Relaxed crystal structures

MoGeSi (P4/mmm), no spin, relaxed in r2SCAN:
{"group": "P4/mmm", "cell": {"a": 3.26, "c": 8.008}, "sites": [["Mo", "1a", 0, 0, 0], ["Mo", "1d", 0.5, 0.5, 0.5], ["Si", "2h", 0.5, 0.5, 0.1592], ["Ge", "2g", 0, 0, 0.3334]]}

MoGeSi (P4/mmm), no spin, relaxed in r2SCAN:
{"group": "P4/mmm", "cell": {"a": 3.26, "c": 16.034}, "sites": [["Mo", "1a", 0, 0, 0], ["Mo", "2h", 0.5, 0.5, 0.242], ["Mo", "1b", 0, 0, 0.5], ["Si", "2h", 0.5, 0.5, 0.0799], ["Si", "2g", 0, 0, 0.1619], ["Ge", "2g", 0, 0, 0.3249], ["Ge", "2h", 0.5, 0.5, 0.417]]}

ZrGeSi (Fdd2), no spin, relaxed in r2SCAN:
{"group": "Fdd2", "cell": {"a": 9.067, "b": 5.185, "c": 8.847}, "sites": [["Zr", "8a", 0, 0, 0], ["Si", "8a", 0, 0, 0.3416], ["Ge", "8a", 0, 0, 0.6553]]}
